Relaxed structures: amorphous SiO2/HfO2 with an oxide layer of 50% Ti and 50% Y

Each slab has the added oxide between SiO2 below and HfO2 above. Learned potentials melted, quenched and relaxed it. DFT then relaxed only its middle, for up to 12 steps.

A slab (Hf24O110Si24Ti4Y4), relaxed in r2SCAN:
166
Lattice="10.5 0 0 0 10.5 0 0 0 29" pbc="T T F"
O 0.84 8.941 5.148
O 9.098 7.178 5.39
O 3.725 9.862 5.411
O 5.346 7.885 5.467
O 6.382 10.398 5.602
O 1.665 0.791 5.715
O 8.989 4.465 5.652
O 8.192 1.866 5.808
O 4.191 5.452 5.843
O 2.261 3.598 5.879
O 6.791 5.821 5.868
Si 9.937 8.491 5.927
Si 2.143 9.735 5.852
Si 5.168 9.394 6.035
O 8.937 9.77 6.016
Si 8.383 5.905 6.137
Si 7.77 0.373 6.316
Si 5.375 6.476 6.265
Si 1.586 2.216 6.477
Si 9.028 3.075 6.504
O 0.037 2.566 6.683
Si 2.922 4.879 6.671
O 1.899 6.135 6.91
O 2.336 8.826 7.213
O 10.449 7.977 7.381
Si 1.474 7.513 7.69
O 5.347 9.317 7.663
O 8.534 5.994 7.762
O 7.542 0.557 7.911
O 2.355 1.893 7.863
O 5.153 6.781 7.863
O 8.458 3.424 8.002
O 3.437 4.273 8.102
Si 5.214 8.133 8.778
Si 2.932 2.97 8.917
Si 8.52 4.809 8.873
Si 8.395 1.075 9.278
O 1.522 7.162 9.265
O 9.887 1.807 9.389
O 6.731 8.176 9.394
O 1.591 3.47 9.659
O 9.843 4.538 9.731
O 4.138 8.26 9.936
O 8.613 10.105 9.899
O 7.321 4.705 10.012
O 3.857 2.35 10.052
Si 0.092 3.129 10.078
O 7.465 2.014 10.229
Si 7.648 8.95 10.449
Si 1.382 7.068 10.886
Si 7.13 3.359 11.06
O 8.62 7.942 11.236
Si 4.268 7.5 11.409
O 2.893 6.603 11.482
O 5.547 6.588 11.524
O 0.979 8.51 11.488
Si 4.208 2.466 11.648
O 5.636 3.201 11.606
O 0.553 5.905 11.612
O 6.672 9.599 11.605
O 0.229 2.933 11.683
O 9.799 0.47 12.245
O 4.267 0.931 12.194
Y 7.602 6.129 12.203
O 7.949 3.842 12.361
O 4.025 8.728 12.476
O 3.3 3.311 12.679
Hf 9.997 9 12.682
Si 10.433 1.807 12.821
Y 1.907 4.962 12.984
Si 6.825 9.222 13.171
Si 4.202 10.156 13.165
O 1.379 1.393 13.48
O 6.76 7.675 13.529
O 9.3 7.306 13.577
O 8.104 9.868 13.916
O 9.696 2.626 13.991
O 5.648 10.071 13.951
O 0.637 9.407 14.298
O 3.155 10.426 14.369
O 7.676 5.408 14.498
O 2.745 6.438 14.517
Si 1.534 0.176 14.57
Ti 8.258 3.538 14.601
O 7.136 2.197 14.985
Ti 8.161 7.136 14.988
O 1.853 4.104 15.208
Y 3.305 2.394 15.339
Hf 7.178 0.246 15.611
O 4.364 4.396 15.934
Ti 2.793 5.485 15.934
O 1.455 0.958 15.988
O 7.051 8.374 15.961
O 9.617 7.227 16.146
O 4.985 0.865 16.174
O 9.12 3.99 16.224
O 8.989 0.51 16.344
O 1.335 5.857 17.417
Y 5.595 7.867 17.424
O 3.524 2.55 17.528
Hf 10.471 0.626 17.577
O 6.516 5.779 17.629
O 1.304 9.464 17.598
O 6.617 10.168 17.626
Hf 10.251 4.399 17.711
Hf 0.103 7.745 17.678
O 3.856 6.283 17.768
O 6.137 2.546 17.858
O 0.658 2.597 17.89
Hf 5.03 4.284 17.854
Ti 4.98 0.809 17.952
O 4.179 9.375 18.189
O 9.428 9.157 18.442
O 9.547 6.336 18.678
O 8.866 1.081 19
O 8.784 4.044 19.026
Hf 2.329 2.552 19.166
Hf 2.448 5.887 19.223
Hf 7.686 5.89 19.226
Hf 2.498 9.689 19.213
Hf 7.759 9.802 19.231
Hf 7.522 2.522 19.286
O 3.626 0.947 19.382
O 3.657 4.246 19.379
O 6.778 7.849 19.486
O 1.141 0.746 19.641
O 1.562 7.758 19.602
O 1.13 4.385 19.682
O 6.353 0.812 19.799
O 6.36 4.335 19.767
O 2.361 2.56 21.367
O 7.61 2.571 21.359
O 2.363 6.066 21.366
O 7.613 6.058 21.358
O 2.359 9.563 21.366
O 7.607 9.559 21.358
O 5.083 2.565 21.553
O 10.336 2.565 21.553
O 5.086 6.063 21.551
O 10.338 6.066 21.558
O 5.082 9.565 21.554
O 10.333 9.565 21.553
Hf 0.953 0.814 21.849
Hf 6.199 0.814 21.842
Hf 0.955 4.314 21.849
Hf 6.206 4.314 21.844
Hf 6.202 7.814 21.841
Hf 0.955 7.815 21.851
Hf 3.621 2.562 22.949
Hf 8.868 2.564 22.943
Hf 3.623 6.062 22.947
Hf 8.867 6.061 22.945
Hf 3.617 9.562 22.95
Hf 8.866 9.562 22.942
O 2.326 0.813 23.321
O 7.576 0.815 23.307
O 2.332 4.315 23.319
O 7.579 4.316 23.32
O 2.329 7.815 23.322
O 7.577 7.811 23.311
O 4.769 0.814 23.374
O 10.016 0.814 23.371
O 4.774 4.313 23.372
O 10.02 4.312 23.373
O 4.772 7.812 23.37
O 10.018 7.815 23.374

A slab (Hf24O110Si24Ti4Y4), relaxed in r2SCAN:
166
Lattice="10.5 0 0 0 10.5 0 0 0 29" pbc="T T F"
O 9.739 0.756 5.154
O 1.187 9.284 5.283
O 9.006 8.667 5.481
O 8.738 3.546 5.58
O 8.251 6.157 5.565
Si 10.173 9.781 5.74
O 2.245 6.961 5.94
O 3.973 8.956 5.883
O 6.047 0.08 5.999
Si 9.345 2.083 6.064
O 5.645 2.652 6.09
O 3.972 4.904 6.09
O 6.487 8.022 6.152
Si 2.411 8.58 6.155
Si 8.047 7.609 6.279
Si 8.325 4.835 6.502
O 3.032 2.526 6.608
Si 5.438 9.182 6.558
O 0.265 2.458 6.73
Si 4.377 3.445 6.722
Si 6.451 1.424 6.802
O 8.058 1.578 6.925
Si 2.793 5.747 6.869
O 1.712 4.614 7.34
O 6.914 4.845 7.349
Si 1.647 2.975 7.363
O 10.213 9.863 7.361
O 9.506 5.06 7.615
O 2.159 9.079 7.691
O 8.411 7.379 7.888
O 3.34 6.514 8.181
O 5.422 9.258 8.201
O 5.941 1.275 8.335
O 4.755 3.789 8.282
O 0.404 7.352 8.284
Si 0.667 8.96 8.305
Si 9.608 6.411 8.513
Si 6.05 4.673 8.73
O 1.731 2.239 8.792
O 5.627 6.107 9.347
Si 5.997 10.422 9.263
Si 4.291 6.986 9.361
O 7.599 10.206 9.531
O 9.842 1.356 9.601
O 6.994 3.874 9.721
O 0.659 9.465 9.839
Si 0.635 2.267 9.982
O 9.322 6.049 10.037
O 0.079 3.775 10.055
Si 8.608 0.647 10.4
O 3.906 7.934 10.465
O 5.214 0.013 10.686
Si 9.806 4.827 10.981
O 7.722 1.774 11.097
Si 7.266 3.305 11.208
O 1.393 1.912 11.359
Si 0.191 9.438 11.402
O 9.307 10.259 11.546
O 8.543 4.188 11.75
O 10.345 7.943 11.84
O 0.339 5.371 12.071
O 6.029 3.458 12.156
O 2.244 7.145 12.3
Si 4.884 10.393 12.303
O 1.288 10.091 12.411
Si 0.71 6.849 12.645
O 3.574 0.878 12.713
Si 1.913 1.079 12.654
O 4.416 8.913 12.77
Si 3.608 7.552 13.084
O 6.106 0.344 13.265
O 4.46 6.193 13.29
Y 5.933 4.681 13.839
O 1.585 1.859 14.04
O 7.377 6.365 14.036
O 0.195 6.772 14.161
Ti 9.088 5.88 14.545
O 2.956 7.736 14.6
O 9.143 4.116 14.663
O 4.272 3.638 14.766
Ti 6.97 0.027 14.973
O 7.515 8.819 15.012
Y 3.694 1.639 15.177
Y 3.365 5.543 15.349
Y 0.215 3.044 15.609
O 8.401 0.82 15.739
Ti 6.809 7.293 15.739
O 5.469 0.588 15.927
O 5.177 8.377 15.946
O 2.447 10.314 15.95
O 1.561 4.679 16.044
O 5.539 5.789 15.965
O 8.617 6.383 16.173
Ti 3.442 8.677 16.151
O 3.012 7.125 17.206
O 0.186 1.73 17.409
O 3.54 1.767 17.511
O 6.971 7.073 17.715
Hf 8.766 0.499 17.829
O 7.018 1.726 17.837
O 10.304 4.331 17.783
O 3.602 4.643 17.815
O 0.024 9.727 17.804
O 7.081 9.74 17.756
Hf 1.789 0.374 17.93
O 7.089 4.485 17.895
O 0.014 6.883 17.855
O 3.636 9.624 17.945
Hf 1.582 5.624 17.99
Hf 5.37 0.524 18.057
Hf 5.412 5.626 18.063
Hf 8.766 5.772 18.17
Hf 3.529 3.083 19.222
Hf 0.05 2.992 19.295
Hf 7.069 3.053 19.332
Hf 0.003 8.338 19.297
Hf 7.023 8.436 19.3
O 1.816 1.881 19.396
O 8.895 1.873 19.38
O 5.138 7.156 19.365
Hf 3.441 8.23 19.391
O 5.197 1.943 19.512
O 1.811 7.104 19.54
O 8.713 7.194 19.586
O 1.728 4.411 19.67
O 1.77 9.679 19.706
O 8.76 9.706 19.701
O 5.31 4.419 19.756
O 8.786 4.412 19.811
O 5.381 9.727 19.765
O 0.013 3.293 21.418
O 3.538 3.293 21.42
O 7.026 3.291 21.423
O 0.028 8.543 21.416
O 3.548 8.545 21.413
O 7.038 8.542 21.418
O 0.029 0.571 21.609
O 3.533 0.572 21.607
O 7.032 0.572 21.616
O 0.03 5.819 21.616
O 3.536 5.82 21.617
O 7.032 5.821 21.622
Hf 1.78 4.713 21.9
Hf 5.283 4.707 21.909
Hf 8.778 4.706 21.907
Hf 1.782 9.962 21.893
Hf 5.284 9.958 21.897
Hf 8.78 9.957 21.899
Hf 0.025 2.044 23.001
Hf 3.53 2.043 23.002
Hf 7.028 2.044 23.008
Hf 0.034 7.296 23.002
Hf 3.539 7.298 23.001
Hf 7.036 7.298 23.008
O 1.779 0.903 23.419
O 5.275 0.898 23.424
O 8.78 0.898 23.426
O 1.772 3.343 23.368
O 5.277 3.34 23.386
O 8.771 3.341 23.384
O 1.785 6.156 23.425
O 5.283 6.152 23.433
O 8.787 6.15 23.43
O 1.789 8.596 23.365
O 5.289 8.594 23.376
O 8.784 8.593 23.379

A slab (Hf24O110Si24Ti4Y4), relaxed in r2SCAN:
166
Lattice="10.5 0 0 0 10.5 0 0 0 29" pbc="T T F"
O 8.508 2.124 5.426
O 8 7.351 5.437
O 0.157 7.94 5.394
O 2.84 7.321 5.476
O 0.565 1.267 5.581
O 5.411 6.386 5.641
O 2.162 9.77 5.59
O 5.884 2.443 5.666
O 3.276 1.653 5.797
O 7.429 4.682 5.795
O 9.048 9.944 5.792
Si 1.643 8.293 5.973
Si 9.2 8.319 6.043
Si 9.534 1 6.059
Si 7.337 3.072 6.1
Si 6.974 6.236 6.113
Si 1.981 0.748 6.206
Si 3.934 6.487 6.336
Si 4.66 1.943 6.616
O 3.195 5.057 6.561
O 4.979 0.571 7.431
O 9.196 7.953 7.646
O 1.437 8.235 7.57
O 9.583 1.3 7.663
O 7.467 2.858 7.708
O 4.41 3.12 7.705
O 7.012 6.582 7.714
Si 3.121 4.091 7.849
O 4.149 7.168 7.777
O 1.915 0.639 7.851
O 1.792 3.168 7.981
O 7.395 0.229 8.278
Si 8.22 1.629 8.466
Si 5.835 0.018 8.684
Si 8.152 7.243 8.674
Si 1.863 1.843 8.943
O 5.363 9.036 9.127
Si 4.34 7.771 9.239
Si 1.355 8.178 9.171
O 3.179 4.845 9.283
O 8.823 6.019 9.499
O 0.854 6.712 9.634
O 7.995 8.46 9.747
O 3.244 1.85 9.809
O 2.887 8.336 9.756
O 0.229 9.236 9.756
O 5.694 1.085 9.897
O 8.428 2.002 9.992
O 4.947 6.485 10.062
O 0.827 1.831 10.193
Si 4.217 5.082 10.5
Si 10.067 6.248 10.521
Si 4.619 2.03 10.623
Si 9.311 8.997 10.577
O 5 3.636 10.711
O 9.68 7.617 11.442
O 8.874 10.314 11.384
Si 8.48 1.431 11.513
O 10.454 5.072 11.47
Si 0.806 1.977 11.822
O 3.56 5.396 11.97
O 4.478 1.379 12.111
O 9.76 2.138 12.215
O 7.21 1.839 12.365
O 5.593 7.252 12.409
O 1.304 0.645 12.641
O 1.665 3.106 12.633
Y 1.423 5.307 12.976
O 0.962 8.508 13.106
O 3.352 9.621 13.078
Si 4.591 0.161 13.205
O 8.009 8.226 13.305
O 5.898 9.714 13.251
Si 6.432 8.186 13.444
Ti 4.553 6.178 13.492
Si 1.789 9.829 13.468
Ti 9.75 7.875 13.73
Y 6.326 2.672 14.1
O 9.987 6.108 14.162
O 2.921 6.63 14.21
O 5.156 4.741 14.377
O 4.53 1.03 14.567
Y 1.675 2.389 14.807
O 6.011 7.319 14.791
O 7.596 4.3 15.046
O 1.407 4.59 15.12
O 1.755 10.341 15.053
O 10.055 2.636 15.164
O 9.922 8.902 15.153
O 7.312 1.275 15.351
Hf 9.491 4.658 15.658
Hf 6.373 5.733 16.103
Hf 2.466 6.182 16.141
Ti 8.829 1.591 16.153
O 3.225 2.406 16.373
O 4.405 6.404 16.55
Y 3.803 0.198 16.552
O 8.337 6.157 16.584
O 0.641 7.049 16.631
Hf 0.632 9.247 16.695
O 2.808 8.325 16.98
O 9.754 0.326 17.109
O 8.514 2.949 17.265
O 5.539 4.117 17.468
O 5.482 9.598 17.538
O 2.65 4.674 17.594
O 1.89 0.193 17.684
O 10.121 4.68 17.687
Ti 3.99 3.195 17.827
Hf 9.792 6.696 18.049
O 9.568 8.636 18.028
Hf 4.492 7.868 18.13
O 6.289 6.637 18.178
O 4.367 1.434 18.527
O 7.622 1.181 19.063
Hf 9.313 3.282 19.053
Hf 9.109 10.291 19.192
Hf 5.894 0.081 19.287
Hf 5.735 5.137 19.34
O 10.414 1.536 19.359
Hf 2.119 5.338 19.44
O 3.966 6.409 19.431
O 0.774 6.699 19.356
Hf 1.675 0.651 19.544
O 4.033 3.864 19.721
O 7.551 4.133 19.749
O 4.242 9.234 19.764
O 7.452 9.242 19.81
O 0.591 9.595 19.833
O 0.685 3.902 19.866
O 5.795 5.232 21.448
O 9.297 5.226 21.446
O 2.299 10.474 21.45
O 5.796 10.481 21.446
O 9.293 10.477 21.447
O 2.298 5.225 21.451
O 2.296 2.697 21.642
O 5.796 2.704 21.641
O 9.297 2.7 21.642
O 2.296 7.947 21.644
O 9.296 7.949 21.637
O 5.796 7.954 21.647
Hf 0.547 3.813 21.932
Hf 4.045 3.817 21.932
Hf 7.547 3.818 21.929
Hf 0.547 9.063 21.929
Hf 4.045 9.066 21.934
Hf 7.547 9.068 21.93
Hf 2.296 1.227 23.034
Hf 5.796 1.231 23.031
Hf 9.295 1.228 23.032
Hf 2.296 6.477 23.035
Hf 5.795 6.481 23.035
Hf 9.296 6.479 23.029
O 0.546 5.184 23.403
O 4.047 5.185 23.407
O 7.546 5.186 23.403
O 0.544 10.433 23.401
O 4.047 10.435 23.407
O 7.546 10.436 23.405
O 0.546 2.375 23.461
O 4.045 2.377 23.458
O 7.545 2.378 23.456
O 0.543 7.626 23.458
O 4.044 7.626 23.462
O 7.549 7.628 23.457

A slab (Hf24O110Si24Ti4Y4), relaxed in r2SCAN:
166
Lattice="10.5 0 0 0 10.5 0 0 0 30" pbc="T T F"
O 2.934 7.616 5.464
O 2.021 5.082 5.617
O 2.283 10.496 5.832
O 10.009 3.853 5.983
O 4.697 5.555 6.022
Si 3.159 6.142 6.147
O 1.854 2.555 6.237
O 7.084 4.106 6.238
Si 2.674 8.983 6.346
Si 1.091 3.98 6.416
O 6.705 0.15 6.596
Si 2.622 1.268 6.816
O 4.266 1.364 6.803
Si 8.585 3.684 6.829
O 9.384 10.019 6.792
Si 6.032 5.204 6.912
O 4.204 9.258 6.923
Si 5.177 0.056 7.202
O 8.49 2.088 7.173
O 6.965 6.523 7.165
O 1.292 8.655 7.177
Si 8.154 0.487 7.323
O 9.471 7.399 7.396
Si 10.236 8.835 7.588
O 2.877 6.383 7.735
O 1.141 4.42 7.982
O 8.774 4.814 8.009
Si 8.352 6.4 8.028
O 2.164 1.002 8.375
O 5.543 4.683 8.385
Si 2.068 5.465 8.798
O 5.476 10.496 8.765
O 8.065 0.122 8.902
O 10.206 9.215 9.169
O 7.845 6.648 9.514
O 3.235 4.797 9.71
O 1.024 6.321 9.706
Si 4.802 4.347 9.781
Si 6.749 10.304 9.784
Si 2.287 1.173 10.036
O 4.816 2.745 9.999
O 0.894 0.535 10.437
O 7.114 8.905 10.471
O 3.668 0.514 10.584
Si 0.142 9.669 10.617
Si 7.869 7.528 10.847
O 6.335 0.811 10.976
O 5.584 4.996 11.029
Si 4.879 1.523 11.057
Si 0.548 7.063 11.07
O 2.134 2.391 11.176
O 9.449 7.387 11.232
O 1.186 8.558 11.157
O 9.448 10.03 11.656
O 6.933 6.979 12.045
O 8.082 4.721 12.133
Si 6.61 5.388 12.227
O 1.041 6.246 12.336
O 10.428 2.973 12.425
O 4.725 1.947 12.604
Si 1.317 2.161 12.605
O 0.737 0.699 13.206
Si 9.762 10.459 13.185
Ti 9.404 4.154 13.305
O 8.562 0.911 13.71
O 5.905 5.101 13.65
O 2.31 2.634 13.825
Ti 1.677 6.727 14.006
O 2.511 8.263 14.085
O 9.744 9.136 14.132
O 3.068 5.579 14.239
O 0.147 4.91 14.324
Ti 4.216 1.994 14.351
O 8.258 3.384 14.518
Si 7.854 1.865 14.803
O 6.256 1.572 15.032
O 3.543 0.554 15.21
Hf 4.797 5.298 15.257
Y 4.153 8.942 15.279
O 4.143 3.362 15.499
Y 1.771 4.133 15.56
O 7.16 9.343 15.629
O 5.394 7.186 15.704
O 1.059 6.589 15.835
Ti 8.899 8.876 15.772
O 8.482 1.518 16.31
O 8.523 7.225 16.338
O 0.586 2.478 16.428
Y 1.645 0.526 16.628
O 0.031 9.413 16.729
O 3.275 5.386 16.835
O 2.675 8.95 16.966
Y 6.613 0.553 17.102
O 5.868 5.105 17.192
Hf 6.679 7.683 17.203
Hf 1.047 7.781 17.302
O 5.262 9.341 17.34
Hf 9.673 2.367 17.862
O 8.002 9.296 17.921
O 5.762 2.491 17.993
O 3.215 0.654 18.172
Si 6.446 3.968 18.191
O 8.069 3.965 18.232
O 0.534 1.127 18.64
Hf 3.915 5.545 18.62
O 2.57 7.111 18.684
O 0.041 4.025 18.806
O 5.147 7.347 18.785
O 8.236 1.101 18.934
O 2.969 3.674 18.91
O 0.015 7.036 18.922
Hf 3.78 9.162 18.853
O 7.579 6.856 19.092
Hf 4.133 1.987 19.256
Hf 9.145 5.536 19.342
Si 8.441 10.02 19.305
O 5.708 4.446 19.603
O 1.819 9.206 19.84
O 4.941 0.08 19.907
O 9.766 9.695 20.123
Hf 1.385 3.753 20.365
Hf 1.529 7.18 20.419
O 7.263 9.581 20.375
Hf 0.873 0.39 20.521
Hf 6.229 7.662 20.539
O 2.84 5.532 20.606
O 2.566 1.988 20.71
O 3.982 8.281 20.825
O 0.163 5.544 20.94
O 5.2 2.228 21.021
O 10.476 2.242 21.038
O 8.177 4.878 20.966
Hf 6.304 0.508 21.604
Hf 6.351 4.083 21.587
O 5.525 6.107 21.698
O 7.406 2.381 21.923
O 7.903 7.386 21.992
O 2.367 0.136 22.287
O 5.894 8.828 22.288
O 10.377 0.111 22.41
O 2.002 3.992 22.412
O 2.221 7.252 22.427
Hf 3.578 2 22.549
Hf 9.184 1.857 22.701
O 4.626 3.818 22.701
Hf 3.521 5.613 22.726
Hf 9.217 5.68 22.666
O 10.263 7.47 22.664
Hf 3.809 9.037 22.735
O 9.872 3.776 22.905
O 4.805 0.461 22.973
O 7.877 0.273 23.069
Hf 8.88 8.979 23.072
O 7.308 5.192 23.446
Hf 6.434 7.056 23.525
O 4.439 7.203 23.787
Hf 1.185 0.21 23.999
Hf 1.009 3.825 24.106
Hf 1.124 7.363 24.125
O 2.397 2.042 24.212
O 10.393 1.86 24.393
O 2.39 5.467 24.435
O 10.414 5.651 24.446
O 2.478 9.088 24.365
O 7.71 8.183 24.477
O 10.451 9.12 24.55

A slab (Hf24O110Si24Ti4Y4), relaxed in r2SCAN:
166
Lattice="10.5 0 0 0 10.5 0 0 0 29" pbc="T T F"
O 0.076 7.246 5.171
O 2.615 6.814 5.347
O 7.717 6.801 5.701
O 5.443 2.107 5.838
O 3.907 4.44 5.752
O 1.752 9.341 5.813
O 6.523 4.466 5.889
Si 1.427 7.761 5.923
O 3.986 0.092 5.997
O 5.176 6.732 5.99
Si 9.23 7.217 6.101
Si 3.738 6.014 6.18
O 6.92 10.473 6.183
Si 5.208 3.607 6.315
O 9.103 8.836 6.286
Si 5.449 0.635 6.517
Si 6.545 5.991 6.457
Si 2.524 10.424 6.745
O 1.488 1.186 6.971
Si 8.323 10.082 6.954
O 9.539 5.99 7.145
O 9.348 0.839 7.156
O 10.342 3.313 7.185
O 1.266 7.563 7.54
Si 0.108 1.765 7.665
O 3.376 6.123 7.765
O 5.057 3.62 7.931
Si 10.142 4.735 7.965
O 5.37 0.556 8.137
O 6.45 5.825 8.107
O 2.964 9.984 8.264
O 7.96 9.428 8.38
Si 2.001 6.512 8.536
O 1.083 5.178 8.576
Si 5.653 4.68 8.995
Si 4.172 0.146 9.142
O 0.134 1.787 9.272
O 9.213 4.64 9.313
O 7.213 1.07 9.606
Si 6.909 9.962 9.583
O 5.275 9.576 9.84
O 6.725 3.732 9.857
O 2.256 7.16 9.988
O 4.55 5.082 10.092
O 3.876 1.293 10.216
O 8.283 6.923 10.442
Si 7.223 2.359 10.548
Si 9.19 5.595 10.63
Si 10.283 1.808 10.865
O 7.529 9.379 10.937
O 0.175 6.057 10.994
O 8.735 2.388 11.162
O 10.239 0.241 11.301
Si 1.629 6.583 11.396
Si 4.073 4.76 11.627
Si 7.977 8.007 11.626
Si 4.432 1.7 11.721
O 0.916 2.567 11.685
O 6.11 2.006 11.776
O 2.57 5.324 11.802
O 3.756 3.169 11.96
O 8.643 4.891 11.985
O 9.376 8.45 12.38
O 1.536 7.637 12.585
O 5.144 5.295 12.65
O 6.962 7.49 12.71
Si 9.786 10.034 12.675
O 3.994 0.642 12.799
Ti 1.708 3.303 13.311
O 0.409 4.534 13.404
Si 9.349 4.874 13.445
O 8.604 0.254 13.46
Y 2.777 9.429 13.518
Ti 5.576 6.786 13.692
O 0.535 9.742 13.663
O 4.296 7.994 13.845
Y 7.33 1.956 14.032
O 9.38 6.296 14.243
Ti 0.151 7.82 14.174
O 8.477 3.869 14.375
O 1.049 2.173 14.479
O 2.888 4.185 14.516
O 6.194 6.184 15.211
O 6.754 10.054 15.224
O 1.437 7.729 15.296
O 5.778 1.96 15.483
O 9.463 8.597 15.473
O 3.076 9.931 15.573
O 8.798 1.498 15.685
Ti 8.444 10.168 15.687
Y 7.999 5.52 16.042
Si 2.925 4.582 16.083
Hf 4.912 10.38 16.103
Hf 0.001 2.508 16.195
O 3.161 6.131 16.499
O 1.542 3.976 16.791
O 4.173 3.977 16.923
Hf 2.942 8.084 16.908
O 4.833 8.703 17.015
Hf 5.718 2.783 17.335
O 9.535 3.962 17.354
O 0.535 1.233 17.47
O 6.967 4.343 17.534
O 8.613 9.886 17.511
O 8.409 6.861 17.618
Hf 9.915 8.217 17.569
O 4.647 1.007 17.721
O 1.288 8.835 17.979
O 0.65 6.318 18.12
O 7.42 1.918 18.441
Hf 0.848 4.317 18.803
O 3.24 7.467 18.846
Y 4.344 5.471 18.943
Hf 8.284 3.701 19.004
O 4.963 3.235 19.238
Hf 7.665 0.05 19.349
O 2.165 2.739 19.263
O 7.02 8.688 19.304
Hf 0.777 1.206 19.482
Hf 4.085 1.503 19.639
O 10.061 2.882 19.551
Hf 7.868 7.005 19.608
Hf 1.376 7.361 19.628
O 9.782 8.026 19.564
O 9.299 5.273 19.943
O 6.313 5.638 19.889
O 2.482 0.228 20.042
O 2.227 5.396 19.967
O 9.539 0.23 20.055
O 5.824 0.443 20.098
O 0.759 1.511 21.696
O 4.25 1.511 21.696
O 7.756 1.506 21.694
O 0.762 6.758 21.677
O 4.245 6.759 21.678
O 7.756 6.753 21.675
O 0.758 4.229 21.889
O 4.258 4.23 21.889
O 7.757 4.224 21.88
O 0.76 9.483 21.879
O 4.256 9.483 21.879
O 7.758 9.479 21.872
Hf 2.508 0.102 22.176
Hf 6.008 0.096 22.171
Hf 9.509 0.096 22.172
Hf 2.507 5.346 22.167
Hf 6.008 5.341 22.163
Hf 9.508 5.34 22.163
Hf 0.757 2.759 23.283
Hf 4.257 2.76 23.282
Hf 7.757 2.757 23.279
Hf 0.759 8.006 23.263
Hf 4.256 8.008 23.264
Hf 7.758 8.005 23.258
O 6.008 1.461 23.649
O 2.506 6.714 23.642
O 6.006 6.712 23.629
O 9.509 6.709 23.631
O 2.506 1.464 23.659
O 9.507 1.459 23.651
O 2.507 3.908 23.702
O 6.011 3.906 23.701
O 9.504 3.904 23.7
O 9.506 9.149 23.689
O 2.508 9.156 23.695
O 6.01 9.152 23.69
